Relaxed structures from a DFT study of a free-standing 0.48 nm diameter [110] nanowire of WSi2 (I4/mmm); 6 atoms per repeat

They can include metastable forms, forms that only their symmetry keeps from distorting, and reference structures, such as a clean host or a free molecule. Many lattices were held, and may come from another functional.

A wire (4 Si and 2 W atoms), relaxed in PBEsol:
6
Lattice="4.5451 0 0 0 14.4 0 0 -7.2 12.4708" pbc="T F F"
Si 2.822 2.5 5.041
Si 4.006 4.695 5.037
W 0.613 2.542 6.238
W 1.67 4.658 6.233
Si 2.822 2.505 7.434
Si 4.006 4.7 7.429

A wire (4 Si and 2 W atoms), relaxed in PBEsol:
6
Lattice="4.5451 0 0 0 14.4 0 0 -7.2 12.4708" pbc="T F F"
Si 2.273 2.252 5.078
Si 0 4.948 5.078
W 0 2.649 6.235
W 2.273 4.551 6.235
Si 2.273 2.252 7.393
Si 0 4.948 7.393

A wire (4 Si and 2 W atoms), relaxed in r2SCAN:
6
Lattice="4.5451 0 0 0 14.4 0 0 -7.2 12.4708" pbc="T F F"
Si 2.82 2.487 5.042
Si 4.008 4.707 5.038
W 0.608 2.542 6.238
W 1.675 4.658 6.233
Si 2.82 2.493 7.433
Si 4.008 4.713 7.428
